Relaxed structures: Ti3MoPd2

Hydrostatic pressure was applied to Ti3MoPd2. The atoms and the lattice relaxed at each pressure.

Ti3MoPd2 (P-3m1), relaxed in r2SCAN (VASP):
{"group": "P-3m1", "cell": {"a": 4.456, "c": 10.847}, "sites": [["Mo", "2d", "1/3", "2/3", 0.8307], ["Pd", "1a", 0, 0, 0], ["Pd", "1b", 0, 0, 0.5], ["Pd", "2d", "1/3", "2/3", 0.3359], ["Ti", "2c", 0, 0, 0.2457], ["Ti", "2d", "1/3", "2/3", 0.084], ["Ti", "2d", "1/3", "2/3", 0.5903]]}

Ti3MoPd2 (P-3m1), at 4 GPa, relaxed in r2SCAN (VASP):
{"group": "P-3m1", "cell": {"a": 4.423, "c": 10.77}, "sites": [["Mo", "2d", "1/3", "2/3", 0.8307], ["Pd", "1a", 0, 0, 0], ["Pd", "1b", 0, 0, 0.5], ["Pd", "2d", "1/3", "2/3", 0.3363], ["Ti", "2c", 0, 0, 0.2458], ["Ti", "2d", "1/3", "2/3", 0.084], ["Ti", "2d", "1/3", "2/3", 0.59]]}

Ti3MoPd2 (P-3m1), at 4 GPa, relaxed in PBEsol (VASP):
{"group": "P-3m1", "cell": {"a": 4.384, "c": 10.674}, "sites": [["Mo", "2d", "1/3", "2/3", 0.8309], ["Pd", "1a", 0, 0, 0], ["Pd", "1b", 0, 0, 0.5], ["Pd", "2d", "1/3", "2/3", 0.336], ["Ti", "2c", 0, 0, 0.2457], ["Ti", "2d", "1/3", "2/3", 0.084], ["Ti", "2d", "1/3", "2/3", 0.5902]]}

Ti3MoPd2 (P-3m1), at 8 GPa, relaxed in r2SCAN (VASP):
{"group": "P-3m1", "cell": {"a": 4.394, "c": 10.699}, "sites": [["Mo", "2d", "1/3", "2/3", 0.8308], ["Pd", "1a", 0, 0, 0], ["Pd", "1b", 0, 0, 0.5], ["Pd", "2d", "1/3", "2/3", 0.3365], ["Ti", "2c", 0, 0, 0.2458], ["Ti", "2d", "1/3", "2/3", 0.0839], ["Ti", "2d", "1/3", "2/3", 0.5897]]}

Ti3MoPd2 (P-3m1), at 8 GPa, relaxed in PBEsol (VASP):
{"group": "P-3m1", "cell": {"a": 4.356, "c": 10.605}, "sites": [["Mo", "2d", "1/3", "2/3", 0.8309], ["Pd", "1a", 0, 0, 0], ["Pd", "1b", 0, 0, 0.5], ["Pd", "2d", "1/3", "2/3", 0.3362], ["Ti", "2c", 0, 0, 0.2458], ["Ti", "2d", "1/3", "2/3", 0.0839], ["Ti", "2d", "1/3", "2/3", 0.5899]]}

Ti3MoPd2 (P-3m1), at 12 GPa, relaxed in r2SCAN (VASP):
{"group": "P-3m1", "cell": {"a": 4.367, "c": 10.633}, "sites": [["Mo", "2d", "1/3", "2/3", 0.8308], ["Pd", "1a", 0, 0, 0], ["Pd", "1b", 0, 0, 0.5], ["Pd", "2d", "1/3", "2/3", 0.3367], ["Ti", "2c", 0, 0, 0.2459], ["Ti", "2d", "1/3", "2/3", 0.0839], ["Ti", "2d", "1/3", "2/3", 0.5896]]}

Ti3MoPd2 (P-3m1), at 12 GPa, relaxed in PBEsol (VASP):
{"group": "P-3m1", "cell": {"a": 4.33, "c": 10.542}, "sites": [["Mo", "2d", "1/3", "2/3", 0.831], ["Pd", "1a", 0, 0, 0], ["Pd", "1b", 0, 0, 0.5], ["Pd", "2d", "1/3", "2/3", 0.3364], ["Ti", "2c", 0, 0, 0.2459], ["Ti", "2d", "1/3", "2/3", 0.0839], ["Ti", "2d", "1/3", "2/3", 0.5897]]}

Ti3MoPd2 (P-3m1), at 16 GPa, relaxed in r2SCAN (VASP):
{"group": "P-3m1", "cell": {"a": 4.342, "c": 10.573}, "sites": [["Mo", "2d", "1/3", "2/3", 0.8308], ["Pd", "1a", 0, 0, 0], ["Pd", "1b", 0, 0, 0.5], ["Pd", "2d", "1/3", "2/3", 0.3369], ["Ti", "2c", 0, 0, 0.2459], ["Ti", "2d", "1/3", "2/3", 0.0839], ["Ti", "2d", "1/3", "2/3", 0.5894]]}

Ti3MoPd2 (P-3m1), at 16 GPa, relaxed in PBEsol (VASP):
{"group": "P-3m1", "cell": {"a": 4.305, "c": 10.483}, "sites": [["Mo", "2d", "1/3", "2/3", 0.831], ["Pd", "1a", 0, 0, 0], ["Pd", "1b", 0, 0, 0.5], ["Pd", "2d", "1/3", "2/3", 0.3365], ["Ti", "2c", 0, 0, 0.246], ["Ti", "2d", "1/3", "2/3", 0.0839], ["Ti", "2d", "1/3", "2/3", 0.5895]]}
